Relaxed surfaces of Mg4Cd4La3Hf2Ta3O24 (P1)

Miller indices refer to the conventional cell with roughly a = 7.8 Å, b = 7.8 Å, c = 7.8 Å, alpha = 90.0°, beta = 90.0°, gamma = 88.7°. A slab's termination, or an adsorbate's site, needn't be the most stable one. Unless it was free, the lattice is the bulk crystal's, which may come from another functional.

A (001) slab (8 Cd, 4 Hf, 6 La, 8 Mg, 48 O and 6 Ta atoms), relaxed in r2SCAN with the first 29 atoms held:
80
Lattice="7.8596 0 0 0.2056 7.9041 0 0 0 30.1273" pbc="T T F"
O 0.382 2.944 12.224
Mg 2.403 2.484 12.314
Hf 2.536 6.435 12.287
Ta 6.307 2.586 12.369
Mg 6.332 6.406 12.371
O 4.415 2.033 12.493
O 5.887 4.457 12.688
O 0.491 6.125 12.741
O 2.099 0.508 12.796
La 0.185 0.367 14.181
Cd 4.068 0.544 14.178
O 6.579 2.215 14.244
Cd 0.465 4.325 14.195
O 2.36 3.039 14.34
Cd 4.282 4.227 14.255
O 3.016 6.114 14.302
O 6.052 7.047 14.362
O 1.995 0.518 15.826
O 0.449 6.058 15.765
O 5.905 4.535 15.853
O 4.289 1.971 16.029
Mg 6.31 2.502 16.247
Ta 6.314 6.367 16.181
Ta 2.383 2.445 16.268
O 0.474 2.917 16.342
Hf 2.484 6.395 16.26
O 6.66 0.396 16.713
O 4.455 6.759 16.721
O 2.763 4.409 16.77
O 2.1 0.613 7.707
O 0.389 6.312 7.789
O 4.237 2.329 8.334
O 6.048 4.619 8.261
Hf 2.363 6.57 8.333
Ta 2.323 2.361 8.415
Mg 6.293 2.589 8.414
O 0.448 2.863 8.396
Ta 6.452 6.425 8.459
O 4.453 6.801 8.526
O 2.541 4.51 8.611
O 6.491 0.526 8.852
Cd 4.408 4.493 10.121
O 2.277 1.971 10.227
O 1.847 6.915 10.194
Mg 0.008 0.216 10.341
La 4.524 0.726 10.338
La 0.562 4.342 10.316
O 6.872 6.242 10.276
O 6.077 2.932 10.408
O 2.688 4.466 11.593
O 4.447 6.756 11.683
O 6.713 0.626 11.877
O 2.495 2.071 18.144
O 6.725 6.082 18.147
O 1.744 6.707 18.171
La 4.551 0.735 18.285
O 5.934 2.882 18.338
La 0.553 4.368 18.268
Cd 4.492 4.581 18.438
Mg 8.01 7.889 18.354
O 4.396 6.752 19.717
O 6.644 0.588 19.84
O 2.659 4.411 19.753
O 0.284 2.918 19.988
Hf 2.439 6.433 20.199
Mg 2.307 2.363 20.251
Ta 6.259 2.517 20.406
Mg 6.275 6.308 20.386
O 1.725 0.462 20.495
O 4.363 1.882 20.533
O 5.697 4.377 20.711
O 0.412 5.956 20.713
Cd 4.134 0.146 21.937
Cd 0.576 4.144 21.949
Cd 3.85 4.302 21.955
La 0.117 0.188 22.175
O 6.834 2.271 22.203
O 2.891 6.36 22.206
O 2.258 2.904 22.282
O 6.223 7.112 22.27

A (001) slab (8 Cd, 4 Hf, 6 La, 8 Mg, 48 O and 6 Ta atoms), relaxed in r2SCAN with the first 29 atoms held:
80
Lattice="7.8596 0 0 0.2056 7.9041 0 0 0 30.1581" pbc="T T F"
O 1.995 0.518 13.449
O 0.449 6.058 13.388
O 5.905 4.535 13.476
O 4.289 1.971 13.652
Ta 6.314 6.367 13.804
Ta 2.383 2.445 13.89
Mg 6.31 2.502 13.869
Hf 2.484 6.395 13.883
O 0.474 2.917 13.965
O 6.66 0.396 14.336
O 4.455 6.759 14.344
O 2.763 4.409 14.393
O 2.461 2.069 15.783
O 6.769 6.066 15.765
O 1.799 6.741 15.84
La 4.508 0.727 15.906
O 6.008 2.892 15.937
La 0.604 4.347 15.936
Mg 7.985 7.813 15.921
Cd 4.523 4.613 16.037
O 2.685 4.418 17.337
O 4.439 6.725 17.295
O 6.685 0.585 17.436
O 0.357 2.905 17.792
Mg 2.377 2.446 17.882
Ta 6.282 2.547 17.937
Hf 2.511 6.396 17.855
Mg 6.306 6.368 17.939
O 4.389 1.995 18.061
O 2.281 2.288 7.809
La 0.925 4.357 7.906
O 1.929 6.644 7.925
La 3.942 0.954 8.023
O 5.777 2.757 7.99
O 6.895 5.87 7.971
Cd 4.883 4.797 8.272
Mg 0.227 7.4 8.398
O 4.505 6.872 9.307
O 2.848 4.464 9.365
O 6.797 0.631 9.535
O 0.326 3.114 9.778
Ta 6.293 2.51 9.89
Hf 2.596 6.425 9.915
Mg 2.325 2.563 9.999
O 4.366 2.002 10.143
Mg 6.317 6.366 10.067
O 2.102 0.54 10.289
O 0.53 6.211 10.345
O 5.848 4.421 10.381
La 0.195 0.382 11.824
Cd 4.085 0.54 11.823
O 6.588 2.203 11.825
Cd 0.306 4.301 11.84
Cd 4.269 4.179 11.913
O 3.069 6.15 11.929
O 2.296 3.059 11.96
O 6.07 7.049 11.982
O 5.882 4.426 18.27
O 0.478 6.11 18.328
O 2.125 0.46 18.424
O 6.526 2.142 19.803
La 0.294 0.455 19.896
Cd 4.112 0.677 19.881
O 2.063 3.015 19.875
Cd 0.229 4.453 19.855
O 3.026 5.916 19.887
O 5.96 6.997 19.875
Cd 4.526 4.216 20.059
O 2.363 0.473 21.445
O 4.28 2.411 21.447
O 6.391 4.515 21.377
O 0.511 6.371 21.421
Ta 2.284 2.611 21.667
Hf 2.583 6.297 21.743
Ta 6.269 6.53 21.663
Mg 6.319 2.403 21.799
O 0.475 2.315 21.978
O 6.387 0.371 22.18
O 2.425 4.359 22.391
O 4.515 6.362 22.369

A (010) slab (8 Cd, 4 Hf, 6 La, 8 Mg, 48 O and 6 Ta atoms), relaxed in r2SCAN with the first 33 atoms held:
80
Lattice="7.9068 0 0 -0.0391 7.9455 0 0 0 30.0893" pbc="T T F"
O 3.1 2.006 12.193
Ta 2.506 3.933 12.238
Hf 6.457 3.926 12.235
Mg 2.507 7.925 12.244
O 2.133 5.826 12.331
Hf 6.459 7.898 12.274
O 4.487 7.38 12.498
O 4.479 4.435 12.568
O 6.191 1.966 12.769
Cd 0.65 1.838 13.965
Cd 4.337 1.915 14.084
O 2.082 3.689 14.154
O 6.872 4.381 14.198
O 6.838 7.332 14.192
O 2.147 0.153 14.268
Cd 4.729 6.074 14.326
La 0.844 5.943 14.412
O 4.609 0.343 15.677
O 4.687 3.508 15.702
O 7.202 2.017 15.78
O 3.047 5.968 15.856
Ta 2.749 0.023 16.145
Mg 6.568 0.025 16.07
Ta 6.529 3.835 16.065
Mg 2.665 3.9 16.161
O 2.385 1.897 16.432
O 6.24 5.795 16.533
O 0.569 4.366 16.568
O 0.758 7.465 16.597
Mg 0.111 5.948 17.704
La 0.576 1.829 17.945
O 6.272 3.413 18.065
O 3.118 7.817 18.069
O 4.31 7.794 7.818
O 4.438 3.942 7.891
O 6.556 1.991 8.007
Mg 6.251 7.934 8.26
Ta 6.206 3.802 8.365
Mg 2.493 3.9 8.387
O 2.322 5.924 8.416
Ta 2.565 7.852 8.407
O 2.381 1.857 8.523
O 0.484 7.812 8.474
O 0.362 3.959 8.593
O 6.345 5.825 8.581
Mg 0.386 5.889 8.954
La 0.383 1.825 9.914
Cd 4.275 1.861 10.234
O 5.94 3.503 10.242
O 6.028 0.389 10.266
La 4.51 5.973 10.337
O 2.905 7.829 10.252
O 2.963 3.959 10.354
O 6.695 5.877 11.662
O 0.568 3.465 11.916
O 0.558 0.513 12.024
Cd 4.484 1.914 17.91
O 6.318 0.425 18.135
O 3.079 4.024 18.175
La 4.559 5.926 18.155
O 6.938 5.876 19.438
O 0.714 3.399 19.794
O 0.728 0.38 19.921
O 3.141 1.978 19.958
Mg 2.655 7.829 20.001
Ta 2.717 3.915 20.104
O 2.204 5.815 20.135
Hf 6.631 7.904 20.096
Hf 6.664 3.855 20.16
O 4.615 4.4 20.401
O 4.636 7.356 20.42
O 6.254 1.921 20.788
Cd 4.341 1.32 21.748
Cd 1.065 1.827 21.701
O 2.19 3.788 22.006
O 7.039 4.526 22.015
Cd 5.298 5.913 21.98
La 0.989 6.052 22.105
O 6.994 7.367 22.104
O 2.487 0.191 22.198

A (10-1) slab (8 Cd, 4 Hf, 6 La, 8 Mg, 48 O and 6 Ta atoms), relaxed in r2SCAN with the first 32 atoms held:
80
Lattice="7.8596 0 0 -0.1802 11.1803 0 0 0 26.3978" pbc="T T F"
Mg 7.805 1.44 11.328
O 4.235 9.632 11.305
Cd 4.102 6.836 11.624
O 4.275 3.303 11.689
Cd 0.285 6.81 11.737
Hf 2.304 3.886 11.754
Ta 6.134 3.962 11.79
Ta 6.127 9.331 11.785
Mg 2.222 9.442 11.751
La 4.533 0.875 11.92
O 0.268 4.475 11.863
O 0.202 9.182 12.141
O 6.686 2.224 12.79
O 2.836 5.475 12.932
O 5.707 7.788 12.89
O 2.487 0.018 12.961
O 5.853 10.511 13.437
O 2.021 2.769 13.5
O 2.53 8.441 13.536
O 5.872 4.777 13.553
O 0.31 6.577 14.038
O 4.314 1.602 14.39
Mg 6.152 6.643 14.498
La 0.45 9.488 14.472
Ta 2.409 1.099 14.559
Mg 6.335 1.074 14.614
La 0.21 4.044 14.55
Hf 2.356 6.682 14.578
Cd 4.368 9.228 14.589
Cd 4.093 3.921 14.679
O 0.5 0.714 14.842
O 4.284 6.849 15.205
O 2.278 2.856 7.905
O 1.924 8.303 8.003
O 5.975 4.622 8.086
O 5.715 10.269 8.129
Cd 4.149 3.736 8.525
O 0.255 0.959 8.576
La 0.173 3.837 8.658
La -0.064 9.645 8.744
O 0.339 6.227 8.853
O 4.114 6.947 8.921
Cd 3.921 9.458 8.899
Mg 6.12 0.853 9.037
Hf 2.238 1.223 9.106
Mg 6.049 6.395 9.085
Ta 2.208 6.823 9.108
O 4.25 1.328 9.413
O 2.012 10.47 9.795
O 2.452 4.897 9.923
O 6.51 8.214 10.195
O 6.642 2.752 10.255
O 1.694 2.149 10.768
O 2.103 7.646 10.786
O 6.499 11.085 10.818
O 5.818 5.572 10.863
O 2.227 4.856 15.54
O 6.438 8.433 15.583
O 2.605 10.497 15.583
O 6.411 2.755 15.675
O 2.51 2.081 16.324
O 1.61 7.888 16.261
O 5.583 10.944 16.376
O 6.887 5.349 16.63
Ta 6.244 9.296 17.207
Hf 2.337 9.614 17.312
O 0.185 10.04 17.344
Cd 4.295 1.118 17.448
Ta 6.401 3.478 17.365
Mg 2.32 3.998 17.352
O 4.501 4.068 17.46
Mg 0.448 6.588 17.462
Cd 0.743 1.142 17.588
La 4.332 6.443 17.605
O 4.238 8.927 17.637
O 0.456 3.344 17.745
O 2.234 5.881 18.145
O 6.668 7.728 18.211
O 2.589 0.06 18.378
O 6.096 1.935 18.386

A (110) slab (8 Cd, 4 Hf, 6 La, 8 Mg, 48 O and 6 Ta atoms), relaxed in r2SCAN with the first 32 atoms held:
80
Lattice="7.9456 0 0 0.0137 11.0026 0 0 0 26.5035" pbc="T T F"
O 5.854 5.753 11.663
Cd 1.874 7.971 11.733
Cd 1.884 2.749 11.776
Mg 0.07 10.873 11.781
Ta 3.88 10.884 11.763
O 5.828 0.411 11.891
La 6.002 2.825 11.914
Ta 3.96 5.431 11.857
Mg 7.952 5.422 11.876
O 2.059 10.216 12.037
O 2.029 4.991 12.243
La 5.977 8.141 12.2
O 3.718 7.098 12.895
O 0.421 1.476 13.037
O 3.446 1.491 12.978
O 0.181 7.145 13.009
O 7.396 4.22 13.466
O 4.451 4.285 13.499
O 4.402 9.878 13.507
O 7.5 9.756 13.673
Mg 5.972 0.002 13.981
O 5.891 1.937 14.437
Cd 1.933 5.475 14.45
La 1.865 10.865 14.467
Hf 3.933 2.664 14.677
Hf 7.905 2.677 14.72
Mg 3.926 8.122 14.717
O 1.924 8.518 14.7
O 5.992 7.63 14.784
Ta 0.048 8.065 14.752
O 1.975 3.238 14.853
Cd 6.089 5.36 14.914
O 4.172 4.618 8.134
O 0.271 10.016 8.118
O 7.598 4.544 8.201
O 4.485 10.066 8.163
O 2.206 7.926 8.406
Mg 5.867 5.449 8.519
O 1.834 2.799 8.618
O 6.054 7.471 8.615
La 2.169 5.419 8.731
Cd 6.292 0.008 8.945
Cd 1.933 0.126 8.903
Hf 4.133 8.346 8.942
O 6.032 2.284 8.982
Hf 0.029 8.244 9.038
Mg 4.015 2.789 9.054
Ta 7.906 2.87 9.1
O 0.216 1.113 10.088
O 3.516 0.962 10.185
O 3.678 6.524 10.221
O 0.618 6.697 10.231
O 7.496 9.239 10.65
O 7.94 3.745 10.743
O 4.264 9.214 10.74
O 3.968 3.718 10.827
O 3.749 6.214 15.661
O 0.39 6.39 15.673
O 3.668 0.869 15.761
O 0.321 0.979 15.781
O 7.283 3.869 16.349
O 4.314 3.663 16.37
O 7.76 9.149 16.411
O 4.107 9.243 16.378
Mg 0.231 5.385 17.365
Ta 3.688 5.408 17.387
Ta 3.863 10.875 17.382
Mg 7.926 10.977 17.435
La 5.887 8.112 17.65
Cd 1.612 8.172 17.825
O 2.014 4.618 17.86
O 2.068 10.368 17.87
La 5.897 2.776 18.027
O 5.673 10.548 18.028
Cd 1.806 2.4 18.065
O 3.495 7.117 18.203
O 5.332 5.125 18.269
O 7.767 7.051 18.323
O 3.793 1.587 18.375
O 7.824 1.685 18.481

A (100) slab (8 Cd, 4 Hf, 6 La, 8 Mg, 48 O and 6 Ta atoms), relaxed in r2SCAN with the first 31 atoms held:
80
Lattice="7.8596 0 0 0.0254 7.9455 0 0 0 30.0158" pbc="T T F"
Mg 2.403 0.025 12.134
Ta 2.409 4.017 12.114
Mg 6.335 4.038 12.17
Ta 6.333 7.916 12.235
O 0.382 0.117 12.593
O 6.034 1.973 12.57
O 0.5 3.945 12.586
O 2.386 5.948 12.699
Cd 4.308 6.038 13.886
La 0.63 1.981 14.025
Cd 0.491 6.099 13.984
O 2.71 0.579 14.104
O 2.788 3.524 14.08
O 5.912 7.606 14.108
O 5.93 4.441 14.202
Cd 4.548 1.881 14.292
O 6.794 2.159 15.744
O 0.474 4.537 15.724
O 3.042 6 15.773
O 0.516 7.561 15.776
Ta 6.34 4.123 16.035
Hf 2.536 0.071 16.084
Hf 2.509 4.043 16.063
Mg 6.357 7.933 16.056
O 4.465 0.633 16.41
O 1.825 2.088 16.419
O 4.48 3.585 16.43
O 6.078 5.945 16.706
Mg 0.151 2.012 17.492
La 0.416 6.131 17.93
O 6.891 3.6 17.971
O 2.61 5.953 7.677
O 6.481 2.081 7.903
O 0.249 4.386 7.91
O 0.323 7.777 8.179
Hf 2.384 7.867 8.225
Mg 6.181 7.922 8.178
Hf 2.275 4.063 8.262
O 4.307 3.709 8.412
Ta 6.282 3.907 8.372
O 4.288 0.367 8.465
O 1.944 2.037 8.475
O 5.973 5.899 8.675
Mg 0.111 1.625 9.21
La 0.201 6.156 9.99
O 6.675 3.536 10.133
O 2.224 7.47 10.13
O 2.019 4.491 10.157
Cd 4.282 6.09 10.165
O 6.668 0.484 10.289
La 4.449 1.903 10.288
O 4.3 4.24 11.573
O 2.483 2.126 11.712
O 4.432 7.79 11.678
O 6.575 6.032 11.817
O 2.328 4.525 18.059
Cd 4.276 6.169 18.085
O 2.265 7.608 18.069
O 6.863 0.508 18.21
La 4.728 2.015 18.296
O 4.596 4.381 19.535
O 4.549 7.831 19.592
O 2.877 2.19 19.797
O 6.831 6.051 19.758
Mg 6.614 3.992 20.02
Mg 2.48 0.071 20.138
Ta 2.706 4.156 20.06
Ta 6.401 7.894 20.231
O 0.786 3.725 20.272
O 2.248 6.02 20.485
O 0.43 0.243 20.629
O 6.125 1.972 20.583
Cd 0.405 5.874 21.657
Cd 4.311 1.858 21.83
La 0.717 2.133 21.931
O 3.283 3.935 21.95
Cd 4.913 5.439 22.048
O 5.899 7.401 22.007
O 6.816 4.362 22.142
O 2.513 0.865 22.208

A (101) slab (8 Cd, 4 Hf, 6 La, 8 Mg, 48 O and 6 Ta atoms), relaxed in r2SCAN with the first 31 atoms held:
80
Lattice="7.8596 0 0 0.231 11.2345 0 0 0 26.8405" pbc="T T F"
O 4.314 4.422 11.721
Mg 7.805 1.359 11.867
Cd 4.308 7.271 12.062
Cd 0.491 7.384 12.089
O 4.49 10.853 12.068
Ta 2.409 4.588 12.225
Hf 2.562 10.224 12.232
Mg 6.335 4.643 12.25
O 0.516 9.684 12.334
Mg 6.357 10.145 12.271
La 4.533 1.948 12.435
O 0.5 4.869 12.611
O 2.487 2.984 13.297
O 6.71 0.766 13.415
O 5.93 6.359 13.41
O 3.042 8.572 13.43
O 2.099 0.028 13.991
O 6.034 3.457 13.987
O 2.788 5.621 13.969
O 6.078 9.19 14.132
O 0.474 7.498 14.425
O 4.415 1.32 14.855
Ta 6.34 7.422 14.937
La 0.416 10.183 14.87
Mg 2.403 1.766 15.048
La 0.63 4.486 15.016
Hf 2.509 7.386 15.013
Cd 4.299 10.311 14.993
Ta 6.307 1.798 15.158
O 0.382 2.154 15.309
Cd 4.548 4.602 15.276
O 5.945 0.723 8.018
O 2.365 0.11 8.456
O 5.984 3.727 8.603
O 2.304 5.524 8.557
O 6.2 9.186 8.644
Cd 4.572 10.563 8.702
O 0.366 2.183 8.971
La 0.369 4.711 9.216
Ta 6.236 1.965 9.335
Cd 4.196 4.759 9.268
O 0.363 7.658 9.337
La 0.549 10.181 9.278
O 4.492 7.041 9.386
Hf 2.258 1.718 9.61
Mg 2.45 7.295 9.552
Ta 6.256 7.616 9.739
O 4.258 1.919 9.904
O 2.517 9.186 10.419
O 6.75 0.27 10.564
O 2.003 3.586 10.601
O 6.713 5.886 10.6
O 1.693 0.746 11.203
O 6.608 2.807 11.257
O 2.36 6.424 11.378
O 6.078 8.434 11.388
O 4.489 7.39 15.695
O 2.741 3.527 16.045
O 6.718 5.809 16.081
O 6.54 0.196 16.234
O 2.287 9.126 16.204
O 1.819 6.228 16.676
O 6.951 8.46 16.731
O 2.44 0.567 16.765
O 5.845 2.862 16.796
Mg 7.994 6.898 17.48
Cd 4.245 1.548 17.59
Cd 0.788 1.769 17.737
Mg 6.686 10.187 17.682
O 0.449 4.006 17.788
Hf 2.497 4.314 17.804
Mg 6.378 4.604 17.829
Ta 2.561 10.052 17.833
O 4.346 5.137 17.905
O 4.616 10.321 17.903
La 4.832 7.37 18.168
O 0.771 10.667 18.281
O 2.766 2.638 18.774
O 6.687 6.395 18.796
O 2.786 8.561 18.889

A (011) slab (8 Cd, 4 Hf, 6 La, 8 Mg, 48 O and 6 Ta atoms), relaxed in r2SCAN with the first 32 atoms held:
80
Lattice="7.9068 0 0 -0.2435 11.1913 0 0 0 27.0146" pbc="T T F"
O 0.365 6.622 11.67
Cd 0.446 3.993 11.98
Mg 7.609 9.827 11.95
O 4.404 1.726 12.15
Cd 4.132 3.965 12.119
O 0.593 0.494 12.227
Mg 6.364 1.224 12.206
Ta 2.302 6.698 12.221
Hf 6.253 6.694 12.214
Ta 2.544 1.17 12.258
La 4.157 9.437 12.364
O 4.275 6.823 12.808
O 6.581 8.572 13.101
O 6.998 2.846 13.398
O 1.877 5.178 13.415
O 2.709 10.903 13.522
O 1.928 7.98 13.616
O 2.181 2.303 13.778
O 6.136 0.061 13.905
O 6.668 5.64 13.931
O 4.483 3.963 14.39
La 0.372 1.193 14.808
O 4.282 8.969 14.826
Cd 4.336 1.077 14.944
Ta 6.325 3.94 14.878
Mg 2.461 3.919 14.992
Mg 2.303 9.536 15.028
Hf 6.255 9.495 15.031
La 0.64 6.602 15.181
Cd 4.524 6.756 15.211
O 0.319 10.056 15.189
O 0.365 3.966 15.608
O 6.647 8.411 7.939
O 6.532 0.123 8.504
O 2.12 7.526 8.499
O 5.778 5.649 8.556
Cd 4.129 6.968 8.914
La 0.078 6.838 9.003
O 4.165 9.523 9.066
O 0.346 4.261 9.227
Ta 6.033 9.555 9.236
O 4.27 3.157 9.262
Hf 6.158 3.986 9.51
Mg 2.401 3.934 9.632
Mg 2.245 9.276 9.552
La 0.482 0.903 9.68
Cd 4.71 1.006 9.688
O 0.217 9.662 9.963
O 6.733 2.199 10.488
O 2.801 0.054 10.58
O 5.894 7.844 10.551
O 2.915 5.37 10.847
O 1.883 2.609 11.017
O 2.662 8.207 11.11
O 5.876 10.622 11.131
O 6.063 4.837 11.313
O 6.142 2.158 15.961
O 6.626 7.718 15.976
O 2.844 5.551 16.303
O 2.822 11.067 16.262
O 3.008 2.55 16.526
O 5.965 4.976 16.648
O 1.92 8.232 16.769
O 6.116 10.383 17.048
O 0.568 1.068 17.335
Cd 0.444 9.784 17.442
Mg 7.794 4.22 17.562
Mg 6.256 6.731 17.558
Cd 3.959 9.65 17.581
Hf 6.446 1.281 17.72
O 0.487 6.153 17.807
Ta 2.508 6.609 17.81
O 4.349 7.44 17.836
Ta 2.511 1.066 17.89
O 4.555 1.091 18.271
La 4.191 3.67 18.254
O 6.613 3.037 18.588
O 2.055 10.535 18.743
O 2.431 2.449 19.118
O 2.983 5.496 19.176

A (1-10) slab (8 Cd, 4 Hf, 6 La, 8 Mg, 48 O and 6 Ta atoms), relaxed in r2SCAN with the first 32 atoms held:
80
Lattice="7.9456 0 0 0.064 11.2924 0 0 0 26.2784" pbc="T T F"
O 2.045 2.026 11.052
O 2.054 7.468 11.33
Mg 0.056 2.286 11.708
Ta 3.867 2.304 11.719
Cd 6.115 4.799 11.715
La 1.916 10.893 11.716
Cd 1.958 5.265 11.828
Mg 7.977 7.838 11.759
Ta 3.985 7.857 11.768
Mg 5.972 0.087 11.853
O 5.879 8.053 12.089
O 5.828 2.179 12.249
O 3.549 3.881 12.741
O 0.384 3.966 12.788
O 3.554 9.485 12.874
O 0.524 9.435 12.957
O 0.421 1.039 13.321
O 3.446 1.099 13.336
O 3.743 6.829 13.441
O 0.206 6.715 13.489
O 5.955 10.935 13.79
O 6.017 4.943 13.984
Cd 1.899 7.996 14.308
Ta 0.073 4.978 14.42
Mg 3.951 5.013 14.476
La 6.002 7.53 14.48
Hf 3.997 10.7 14.519
Hf 7.969 10.657 14.532
Cd 1.884 2.309 14.587
La 6.002 2.171 14.664
O 1.949 5.033 14.872
O 2.039 10.527 15.095
O 0.057 1.121 8.069
O 3.855 1.302 8.12
O 0.076 6.873 8.092
O 3.752 6.947 8.182
O 5.858 4.781 8.302
O 6.119 10.33 8.467
La 5.818 2.211 8.653
Cd 1.972 2.134 8.775
O 1.976 4.571 8.96
Hf 7.882 5.098 9.019
Hf 3.96 5.202 9.009
Cd 1.904 7.946 9.021
La 6.017 7.911 9.004
O 1.896 10.52 9.133
Mg 3.993 10.815 9.108
Ta 7.895 10.791 9.074
O 7.472 3.332 10.022
O 7.893 9.004 9.998
O 4.063 8.973 10.136
O 4.35 3.388 10.161
O 7.497 6.137 10.623
O 7.52 0.399 10.688
O 4.461 6.143 10.694
O 4.356 0.514 10.802
O 7.939 3.318 15.513
O 4.293 8.882 15.525
O 3.987 3.244 15.559
O 7.523 8.966 15.562
O 4.39 0.653 16.017
O 7.407 0.75 16.001
O 7.556 6.115 16.016
O 4.526 6.25 16.206
Ta 4.112 8.05 17.243
Ta 3.889 2.423 17.266
O 2.068 1.751 17.378
Mg 7.684 2.451 17.364
La 1.677 5.182 17.358
Mg 6.173 5.596 17.371
Mg 7.67 8.38 17.415
O 2.283 7.507 17.504
Cd 1.884 10.783 17.481
Cd 6.071 11.007 17.568
O 5.677 2.033 17.818
O 5.867 7.584 17.948
O 3.991 9.784 17.997
O 7.68 4.359 18.065
O 3.587 3.993 18.172
O 7.947 10.088 18.227

A (11-1) slab (12 Cd, 6 Hf, 9 La, 12 Mg, 72 O and 9 Ta atoms), relaxed in r2SCAN with the first 57 atoms held:
120
Lattice="11.0026 0 0 -5.4774 9.7213 0 0 0 30.548" pbc="T T F"
O -1.568 5.591 12.284
O 1.245 6.542 12.347
O 3.591 8.261 12.274
Cd 8.564 3.414 12.41
Cd 2.783 3.453 12.435
O 6.654 6.5 12.387
O 4.04 5.424 12.505
O -2.102 8.539 12.501
Cd 0.168 8.696 12.549
O 6.32 3.74 12.552
O 1.849 1.254 12.736
O 0.542 3.84 12.733
O 7.22 0.815 12.976
Mg 5.665 1.971 13.498
Mg 0.113 1.979 13.609
Mg -2.592 6.818 13.647
Hf 2.866 6.806 13.606
O 4.059 2.996 14.31
O 9.392 2.778 14.431
Cd 0.058 5.042 14.585
La 5.67 4.992 14.642
O 10.787 0.148 14.654
O 1.756 8.144 14.705
La 2.712 0.417 14.771
O 8.017 5.178 14.796
O -0.85 7.144 14.792
O 4.519 7.146 14.843
O 5.127 0.265 14.851
O 2.294 5.313 14.888
La 8.399 0.558 15.022
O -3.702 7.9 15.017
O 1.316 2.452 15.225
O 6.782 2.651 15.338
Hf 2.858 3.596 15.949
Ta 8.472 3.681 15.928
Ta 0.182 8.315 15.886
Ta 5.634 8.44 15.912
Mg 5.535 1.596 16.469
O -0.893 4.518 16.561
O 4.44 4.709 16.644
O 3.601 1.793 16.889
O 3.967 8.844 16.899
O 6.664 0.032 17.002
O 1.255 0.074 16.962
Cd -2.684 6.706 17.05
Cd 3.096 6.668 17.025
O 8.911 2.071 17.116
O -1.428 8.677 17.12
Cd 0.178 2.228 17.164
O 0.852 6.993 17.166
O 6.077 7.093 17.347
O 7.384 4.507 17.351
O 1.753 4.068 17.591
Mg 0.197 5.224 18.113
Hf 2.876 0.338 18.221
Mg 5.649 5.233 18.224
Mg 8.42 0.35 18.262
Cd 7.947 0.307 7.933
O 9.185 2.164 7.979
O 1.778 7.941 8.108
O 5.875 0.802 8.234
Mg 0.117 8.701 9.028
Hf 8.457 3.436 9.253
Mg 2.923 3.507 9.497
O 3.9 9.443 9.722
La -0.017 1.329 9.834
O 7.235 4.95 9.927
La 2.697 7.118 9.883
O -1.677 9.102 9.864
O 2.333 1.801 9.97
Cd 5.547 1.754 10.038
O -0.351 6.599 10.038
O 4.648 3.834 10.143
O -0.897 3.789 10.196
O 1.767 4.773 10.255
O 5.06 6.667 10.292
O 7.774 2.153 10.495
La -2.643 7.054 10.524
O 1.263 8.983 10.67
O -4.224 9.108 10.793
Ta 5.634 5.101 11.23
Ta 2.908 0.406 11.269
Ta 0.151 5.247 11.318
Hf 8.348 0.292 11.441
Mg 5.476 8.024 11.752
O 4.498 1.334 11.926
O 9.989 1.411 11.932
O -1.367 6.299 18.934
O 3.962 6.141 19.011
O 5.111 3.485 19.151
Cd 5.596 8.378 19.15
La 0.141 8.239 19.273
O 4.541 0.625 19.366
O 1.85 1.724 19.36
O -0.322 3.496 19.45
O 2.462 8.417 19.43
O 10.145 0.771 19.457
O 7.188 1.46 19.481
La 8.306 3.737 19.49
O -3.241 8.615 19.538
O 6.872 5.741 19.776
La 2.851 3.874 19.986
Ta 5.629 2.158 20.318
O 1.36 6.054 20.319
Ta 0.38 1.799 20.494
Ta 3.15 6.964 20.473
Hf -2.611 6.792 20.743
Mg -0.021 4.846 21.098
O -1.128 8.095 21.295
O 4.439 8.081 21.271
O 4.034 2.156 21.419
O 6.674 3.244 21.441
O -1.873 5.063 21.353
Cd 3.212 0.178 21.503
O 0.975 3.254 21.585
O 3.708 5.437 21.583
O 0.96 0.515 21.803
Cd 5.886 5.255 21.787
O -3.915 7.066 22.302
Mg 5.918 8.512 22.322
